Relaxed structures: R-3m NaScO2(0001) on Fd-3m Ge(110)

8 cells of NaScO2(0001) on 3 of Ge(110), with [1-100] along [001]; the film is strained by +3.5% and −4.9% in the plane and +0.6% along its normal. The learned potential PET-MAD placed the film on the substrate, for up to three pairs of terminations. DFT then relaxed up to 6 Å on each side of the interface, with the rest of the substrate held and the rest of the film rigid, and the same atoms of each slab alone.

The interface (66 Ge, 6 H, 32 Na, 64 O and 32 Sc atoms), relaxed in r2SCAN+rVV10:
200
Lattice="0 5.658 0 -12.0024 0 0 0 0 60.48" pbc="T T F"
H -11.991 1.942 7.92
H -7.991 1.942 7.92
H -3.99 1.942 7.92
H -10.001 5.136 7.916
H -6 5.136 7.916
H -1.999 5.136 7.916
Ge -11.999 2.852 9.162
Ge -7.998 2.852 9.162
Ge -3.997 2.852 9.162
Ge -9.998 4.229 9.162
Ge -5.997 4.229 9.162
Ge -1.997 4.229 9.162
Ge -9.998 0.001 11.134
Ge -5.998 0.001 11.134
Ge -1.997 0.001 11.134
Ge -11.998 1.418 11.133
Ge -7.998 1.418 11.133
Ge -3.997 1.418 11.133
Ge -12.001 2.829 13.136
Ge -8 2.829 13.136
Ge -3.999 2.829 13.136
Ge -9.999 4.246 13.136
Ge -5.999 4.246 13.136
Ge -1.998 4.246 13.136
Ge -10.002 0 15.136
Ge -6.001 0 15.136
Ge -2 0 15.136
Ge -8.002 1.415 15.136
Ge -4.001 1.415 15.136
Ge 0 1.415 15.136
Ge -8.002 2.829 17.137
Ge -4.001 2.829 17.137
Ge 0 2.829 17.137
Ge -10.002 4.244 17.137
Ge -6.001 4.244 17.137
Ge -2 4.244 17.137
Ge -10.002 0 19.137
Ge -6.001 0 19.137
Ge -2 0 19.137
Ge -8.002 1.415 19.137
Ge -4.001 1.415 19.137
Ge 0 1.415 19.137
Ge -8.002 2.829 21.138
Ge -4.001 2.829 21.138
Ge 0 2.829 21.138
Ge -10.002 4.244 21.138
Ge -6.001 4.244 21.138
Ge -2 4.244 21.138
Ge -10.002 0 23.138
Ge -6.001 0 23.138
Ge -2 0 23.138
Ge -8.002 1.415 23.138
Ge -4.001 1.415 23.138
Ge 0 1.415 23.138
Ge -7.997 2.814 25.149
Ge -0.005 2.813 25.15
Ge -4.001 2.833 25.156
Ge -10.002 4.239 25.159
Ge -6.005 4.261 25.151
Ge -1.997 4.261 25.151
Ge -10.001 0.034 27.166
Ge -4 1.383 27.163
Ge -7.992 1.469 27.21
Ge -0.01 1.466 27.211
Ge -6.006 5.602 27.215
Ge -1.996 5.598 27.215
Ge -3.997 3.299 28.722
Ge -9.998 3.779 28.732
Ge -7.933 2.699 29.371
Ge -0.066 2.706 29.364
Ge -6.052 4.384 29.388
Ge -1.947 4.391 29.396
Na -3.963 0.628 31.432
Na -9.964 0.803 31.427
Na -6.968 0.71 31.482
Na -0.96 0.703 31.482
O -5.458 1.68 32.843
O -2.467 1.679 32.844
O -11.462 1.693 32.862
O -8.466 1.694 32.864
O -9.964 4.642 32.895
O -6.965 4.62 32.926
O -3.963 4.614 32.931
O -0.961 4.619 32.927
Sc -6.96 2.748 33.866
Sc -3.963 2.74 33.852
Sc -0.966 2.748 33.865
Sc -9.964 2.763 33.863
Sc -11.462 5.534 34.024
Sc -8.467 5.535 34.024
Sc -5.462 5.526 34.032
Sc -2.464 5.526 34.032
O -9.964 0.84 35.116
O -6.963 0.841 35.113
O -3.963 0.835 35.117
O -0.962 0.84 35.113
O -11.461 3.636 35.058
O -8.467 3.637 35.058
O -5.464 3.625 35.062
O -2.462 3.625 35.062
Na -11.464 1.784 36.641
Na -8.464 1.784 36.641
Na -5.462 1.782 36.641
Na -2.464 1.782 36.641
Na -9.964 4.576 36.667
Na -6.965 4.573 36.666
Na -3.963 4.567 36.666
Na -0.961 4.573 36.666
O -9.964 2.684 38.246
O -6.963 2.684 38.246
O -3.963 2.684 38.246
O -0.962 2.684 38.246
O -11.464 5.513 38.246
O -8.464 5.513 38.246
O -5.463 5.513 38.246
O -2.462 5.513 38.246
Sc -9.964 0.805 39.365
Sc -6.963 0.805 39.365
Sc -3.963 0.805 39.365
Sc -0.962 0.805 39.365
Sc -11.464 3.634 39.365
Sc -8.464 3.634 39.365
Sc -5.463 3.634 39.365
Sc -2.462 3.634 39.365
O -11.464 1.755 40.485
O -8.464 1.755 40.485
O -5.463 1.755 40.485
O -2.463 1.755 40.485
O -9.964 4.584 40.485
O -6.963 4.584 40.485
O -3.963 4.584 40.485
O -0.962 4.584 40.485
Na -9.964 2.691 42.058
Na -6.963 2.691 42.058
Na -3.963 2.691 42.058
Na -0.962 2.691 42.058
Na -11.464 5.52 42.058
Na -8.464 5.52 42.058
Na -5.463 5.52 42.058
Na -2.462 5.52 42.058
O -9.964 0.798 43.63
O -6.963 0.798 43.63
O -3.963 0.798 43.63
O -0.962 0.798 43.63
O -11.464 3.627 43.63
O -8.464 3.627 43.63
O -5.463 3.627 43.63
O -2.462 3.627 43.63
Sc -11.464 1.748 44.75
Sc -8.464 1.748 44.75
Sc -5.463 1.748 44.75
Sc -2.462 1.748 44.75
Sc -9.964 4.577 44.75
Sc -6.963 4.577 44.75
Sc -3.963 4.577 44.75
Sc -0.962 4.577 44.75
O -9.964 2.698 45.87
O -6.963 2.698 45.87
O -3.963 2.698 45.87
O -0.962 2.698 45.87
O -11.464 5.527 45.87
O -8.464 5.527 45.87
O -5.463 5.527 45.87
O -2.463 5.527 45.87
Na -11.465 3.635 47.436
Na -8.464 3.635 47.436
Na -5.464 3.635 47.436
Na -2.463 3.635 47.436
Na -9.965 0.769 47.47
Na -6.964 0.769 47.47
Na -3.964 0.769 47.47
Na -0.963 0.769 47.47
O -11.464 1.705 48.983
O -8.463 1.705 48.983
O -5.462 1.705 48.983
O -2.462 1.705 48.983
O -9.963 4.575 49.021
O -6.962 4.575 49.021
O -3.961 4.575 49.021
O -0.961 4.575 49.021
Sc -9.963 2.689 50.037
Sc -6.962 2.689 50.037
Sc -3.962 2.689 50.037
Sc -0.961 2.689 50.037
Sc -11.463 5.457 50.219
Sc -8.462 5.457 50.219
Sc -5.462 5.457 50.219
Sc -2.461 5.457 50.219
O -11.464 3.586 51.166
O -8.463 3.586 51.166
O -5.462 3.586 51.166
O -2.462 3.586 51.166
O -9.962 0.851 51.253
O -6.961 0.851 51.253
O -3.96 0.851 51.253
O -0.96 0.851 51.253
Na -11.46 1.857 52.554
Na -8.46 1.857 52.554
Na -5.459 1.857 52.554
Na -2.458 1.857 52.554

The strained slab of R-3m NaScO2(0001) alone (32 Na, 64 O and 32 Sc atoms), relaxed in r2SCAN+rVV10:
128
Lattice="0 5.658 0 -12.0024 0 0 0 0 34.56" pbc="T T F"
Na -9.962 0.688 6.793
Na -6.961 0.688 6.793
Na -3.961 0.688 6.793
Na -0.96 0.689 6.793
O -11.462 1.691 8.044
O -8.462 1.691 8.044
O -5.461 1.691 8.044
O -2.46 1.691 8.044
O -9.962 4.615 8.137
O -6.961 4.615 8.137
O -3.961 4.615 8.137
O -0.96 4.615 8.137
Sc -9.962 2.746 9.094
Sc -6.961 2.746 9.094
Sc -3.961 2.746 9.094
Sc -0.96 2.746 9.094
Sc -11.462 5.511 9.279
Sc -8.462 5.511 9.279
Sc -5.461 5.511 9.279
Sc -2.46 5.511 9.279
O -9.962 0.838 10.326
O -6.961 0.838 10.326
O -3.961 0.838 10.326
O -0.96 0.838 10.326
O -11.462 3.623 10.282
O -8.462 3.623 10.283
O -5.461 3.623 10.283
O -2.46 3.623 10.282
Na -11.462 1.766 11.867
Na -8.461 1.765 11.867
Na -5.461 1.766 11.867
Na -2.46 1.765 11.867
Na -9.962 4.553 11.903
Na -6.961 4.553 11.903
Na -3.96 4.553 11.903
Na -0.96 4.553 11.903
O -9.962 2.67 13.469
O -6.961 2.67 13.469
O -3.96 2.67 13.469
O -0.96 2.67 13.469
O -11.462 5.499 13.469
O -8.461 5.499 13.469
O -5.461 5.499 13.469
O -2.46 5.499 13.469
Sc -9.962 0.791 14.588
Sc -6.961 0.791 14.588
Sc -3.96 0.791 14.588
Sc -0.96 0.791 14.588
Sc -11.462 3.62 14.588
Sc -8.461 3.62 14.588
Sc -5.461 3.62 14.588
Sc -2.46 3.62 14.588
O -11.462 1.741 15.708
O -8.461 1.741 15.708
O -5.461 1.741 15.708
O -2.46 1.741 15.708
O -9.962 4.57 15.708
O -6.961 4.57 15.708
O -3.961 4.57 15.708
O -0.96 4.57 15.708
Na -9.962 2.677 17.28
Na -6.961 2.677 17.28
Na -3.96 2.677 17.28
Na -0.96 2.677 17.28
Na -11.462 5.506 17.28
Na -8.461 5.506 17.28
Na -5.461 5.506 17.28
Na -2.46 5.506 17.28
O -9.962 0.784 18.853
O -6.961 0.784 18.853
O -3.96 0.784 18.853
O -0.96 0.784 18.853
O -11.462 3.613 18.853
O -8.461 3.613 18.853
O -5.461 3.613 18.853
O -2.46 3.613 18.853
Sc -11.462 1.734 19.972
Sc -8.461 1.734 19.972
Sc -5.461 1.734 19.972
Sc -2.46 1.734 19.972
Sc -9.962 4.563 19.972
Sc -6.961 4.563 19.972
Sc -3.96 4.563 19.972
Sc -0.96 4.563 19.972
O -9.962 2.684 21.092
O -6.961 2.684 21.092
O -3.961 2.684 21.092
O -0.96 2.684 21.092
O -11.462 5.513 21.092
O -8.461 5.513 21.092
O -5.461 5.513 21.092
O -2.46 5.513 21.092
Na -9.962 0.755 22.693
Na -6.962 0.755 22.693
Na -3.961 0.755 22.693
Na -0.961 0.755 22.693
Na -11.462 3.621 22.659
Na -8.462 3.621 22.659
Na -5.461 3.621 22.659
Na -2.461 3.621 22.659
O -11.461 1.691 24.206
O -8.461 1.691 24.206
O -5.46 1.691 24.206
O -2.459 1.691 24.206
O -9.96 4.561 24.244
O -6.96 4.561 24.244
O -3.959 4.561 24.244
O -0.958 4.561 24.244
Sc -9.96 2.675 25.26
Sc -6.96 2.675 25.26
Sc -3.959 2.675 25.26
Sc -0.959 2.675 25.26
Sc -11.461 5.443 25.442
Sc -8.46 5.443 25.442
Sc -5.459 5.443 25.442
Sc -2.459 5.443 25.442
O -11.461 3.572 26.389
O -8.461 3.572 26.389
O -5.46 3.572 26.389
O -2.459 3.572 26.389
O -9.959 0.837 26.476
O -6.959 0.837 26.476
O -3.958 0.837 26.476
O -0.957 0.837 26.476
Na -11.458 1.843 27.776
Na -8.457 1.843 27.776
Na -5.457 1.843 27.776
Na -2.456 1.843 27.776
